Relaxed structures: Pnma LaYO3(100) on C2/m Al2O3(100)

1 cell of LaYO3(100) on 3 of Al2O3(100), with [001] along [001]; the film is strained by +2.6% and −4.4% in the plane and +1.0% along its normal. The learned potential PET-MAD placed the film on the substrate, for up to three pairs of terminations. DFT then relaxed up to 6 Å on each side of the interface, with the rest of the substrate held and the rest of the film rigid, and the same atoms of each slab alone.

The interface (48 Al, 12 La, 108 O and 12 Y atoms), relaxed in r2SCAN+rVV10:
180
Lattice="0 5.6097 0 -8.7086 0 0 0 0 53.76" pbc="T T F"
O -7.257 1.139 6.981
O -4.354 1.139 6.981
O -1.451 1.139 6.981
O -7.258 4.311 7.005
O -4.355 4.311 7.005
O -1.452 4.311 7.005
Al -5.805 5.534 7.239
Al -2.902 5.534 7.239
Al 0 5.534 7.239
Al -7.256 2.719 7.819
Al -4.354 2.719 7.819
Al -1.451 2.719 7.819
O -5.805 2.703 8.834
O -2.902 2.703 8.834
O 0.001 2.703 8.834
O -5.805 5.559 9.058
O -2.902 5.559 9.058
O 0.001 5.559 9.058
Al -7.256 5.522 10.025
Al -4.354 5.522 10.025
Al -1.451 5.522 10.025
Al -5.805 2.798 10.716
Al -2.902 2.798 10.716
Al 0.001 2.798 10.716
O -7.256 3.965 10.808
O -4.354 3.965 10.808
O -1.451 3.965 10.808
O -7.256 1.454 10.914
O -4.353 1.454 10.914
O -1.451 1.454 10.914
O -5.806 2.636 12.662
O -2.903 2.636 12.662
O 0 2.636 12.662
O -5.806 0.106 12.79
O -2.903 0.106 12.79
O 0 0.106 12.79
Al -7.257 1.284 12.832
Al -4.354 1.284 12.832
Al -1.451 1.284 12.832
Al -5.806 4.162 13.6
Al -2.903 4.162 13.6
Al 0 4.162 13.6
O -7.257 4.113 14.582
O -4.354 4.113 14.582
O -1.451 4.113 14.582
O -7.257 1.406 14.691
O -4.354 1.406 14.691
O -1.451 1.406 14.691
Al -5.806 1.357 15.672
Al -2.903 1.357 15.672
Al 0 1.357 15.672
Al -7.257 4.235 16.44
Al -4.354 4.235 16.44
Al -1.451 4.235 16.44
O -5.806 5.413 16.482
O -2.903 5.413 16.482
O 0 5.413 16.482
O -5.806 2.883 16.61
O -2.903 2.883 16.61
O 0 2.883 16.61
O -7.257 4.061 18.364
O -4.354 4.061 18.364
O -1.451 4.061 18.364
O -7.257 1.531 18.492
O -4.354 1.531 18.492
O -1.451 1.531 18.492
Al -5.806 2.709 18.534
Al -2.903 2.709 18.534
Al 0 2.709 18.534
Al -7.257 5.587 19.302
Al -4.354 5.587 19.302
Al -1.451 5.587 19.302
O -5.806 5.538 20.283
O -2.903 5.538 20.283
O 0 5.538 20.283
O -5.806 2.831 20.392
O -2.903 2.831 20.392
O 0 2.831 20.392
Al -7.257 2.782 21.374
Al -4.354 2.782 21.374
Al -1.451 2.782 21.374
Al -5.806 0.05 22.142
Al -2.903 0.05 22.142
Al 0 0.05 22.142
O -7.257 1.228 22.184
O -4.354 1.228 22.184
O -1.451 1.228 22.184
O -7.257 4.308 22.312
O -4.354 4.308 22.312
O -1.451 4.308 22.312
O -5.785 5.479 24.057
O -2.903 5.502 24.106
O -0.021 5.479 24.057
O -2.903 2.942 24.23
O -5.793 2.963 24.178
O -0.013 2.963 24.178
Al -7.257 4.128 24.217
Al -4.341 4.135 24.253
Al -1.464 4.134 24.253
Al -5.757 1.405 24.959
Al -0.048 1.404 24.959
Al -2.903 1.41 25.112
O -7.257 1.333 25.854
O -4.386 1.391 26.056
O -1.419 1.389 26.056
O -7.256 4.246 26.058
O -4.352 4.24 26.129
O -1.453 4.24 26.129
Al -8.688 4.179 27.064
Al -5.825 4.181 27.065
Al -2.902 4.273 27.144
Al -7.257 1.287 27.605
O -8.57 2.633 27.936
O -5.943 2.636 27.939
O -8.648 0.064 28.044
O -5.864 0.067 28.043
O -2.904 0.196 28.026
Al -4.361 1.468 28.011
Al -1.444 1.466 28.012
O -2.902 2.735 28.021
O -4.656 1.587 29.839
O -1.143 1.582 29.838
La -7.238 2.392 30.518
O -2.89 4.563 30.747
Y -4.974 5.217 30.654
Y -0.804 5.217 30.654
O -7.244 0.19 30.944
La -2.895 2.319 31.113
O -5.727 3.488 31.896
O -0.047 3.487 31.893
O -4.57 0.578 32.58
O -1.205 0.572 32.584
La -7.244 5.052 33.37
O -2.888 3.022 33.487
Y -5.075 2.379 33.775
Y -0.701 2.379 33.769
O -7.242 1.694 34.053
La -2.889 5.299 34.059
O -5.706 4.125 34.956
O -0.072 4.117 34.957
O -4.418 1.305 35.601
O -1.344 1.323 35.61
La -7.244 2.51 36.47
O -2.887 4.476 36.462
Y -5.064 5.184 36.816
Y -0.707 5.184 36.816
O -7.241 0.279 37.17
La -2.881 2.247 37.159
O -5.697 3.444 38.025
O -0.069 3.434 38.02
O -4.429 0.626 38.682
O -1.351 0.645 38.67
O -2.885 3.083 39.528
La -7.235 5.049 39.542
Y -5.062 2.378 39.884
Y -0.708 2.378 39.882
O -7.24 1.67 40.239
La -2.887 5.316 40.228
O -5.706 4.125 41.093
O -0.072 4.117 41.094
O -4.418 1.305 41.737
O -1.344 1.323 41.746
La -7.248 2.503 42.593
O -2.888 4.507 42.669
Y -5.077 5.207 42.97
Y -0.701 5.208 42.969
La -2.888 2.221 43.32
O -7.243 0.276 43.378
O -5.648 3.384 44.098
O -0.133 3.387 44.102
O -4.371 0.76 44.742
O -1.403 0.76 44.747
O -2.888 2.921 45.848
La -7.245 5.17 45.822
Y -5.157 2.497 45.966
Y -0.621 2.499 45.971
La -2.888 5.163 46.201
O -7.242 1.79 46.305
O -5.194 4.518 46.808
O -0.579 4.515 46.816

The strained slab of Pnma LaYO3(100) alone (12 La, 36 O and 12 Y atoms), relaxed in r2SCAN+rVV10:
60
Lattice="0 5.6097 0 -8.7086 0 0 0 0 30.24" pbc="T T F"
O -4.913 1.725 6.663
O -0.85 1.726 6.666
O -2.881 4.624 7.149
La -7.236 2.377 7.272
Y -4.962 5.318 7.493
Y -0.802 5.318 7.494
O -7.236 0.128 7.589
La -2.883 2.381 7.664
O -5.735 3.591 8.721
O -0.025 3.591 8.721
O -4.493 0.612 9.363
O -1.268 0.609 9.366
O -2.882 3.108 10.102
La -7.236 5.055 10.146
Y -5.048 2.43 10.502
Y -0.715 2.43 10.499
O -7.235 1.733 10.774
La -2.882 5.34 10.877
O -0.065 4.144 11.727
O -5.699 4.152 11.725
O -4.411 1.332 12.37
O -1.337 1.35 12.379
La -7.237 2.537 13.24
O -2.88 4.503 13.231
Y -5.057 5.211 13.586
Y -0.701 5.211 13.585
O -7.234 0.306 13.94
La -2.874 2.273 13.929
O -5.69 3.471 14.795
O -0.062 3.461 14.79
O -1.344 0.672 15.439
O -4.422 0.653 15.451
O -2.878 3.11 16.298
La -7.228 5.076 16.312
Y -5.055 2.405 16.653
Y -0.702 2.405 16.652
O -7.233 1.696 17.009
La -2.881 5.343 16.997
O -0.065 4.144 17.863
O -5.699 4.152 17.862
O -4.411 1.332 18.507
O -1.337 1.35 18.516
La -7.241 2.53 19.362
O -2.881 4.534 19.439
Y -5.07 5.233 19.74
Y -0.694 5.235 19.739
O -7.237 0.303 20.148
La -2.881 2.248 20.09
O -5.641 3.411 20.867
O -0.126 3.414 20.871
O -4.364 0.787 21.511
O -1.396 0.786 21.517
O -2.881 2.947 22.617
La -7.238 5.197 22.591
Y -5.15 2.524 22.736
Y -0.615 2.526 22.741
La -2.881 5.19 22.971
O -7.236 1.817 23.075
O -5.187 4.545 23.577
O -0.573 4.542 23.585
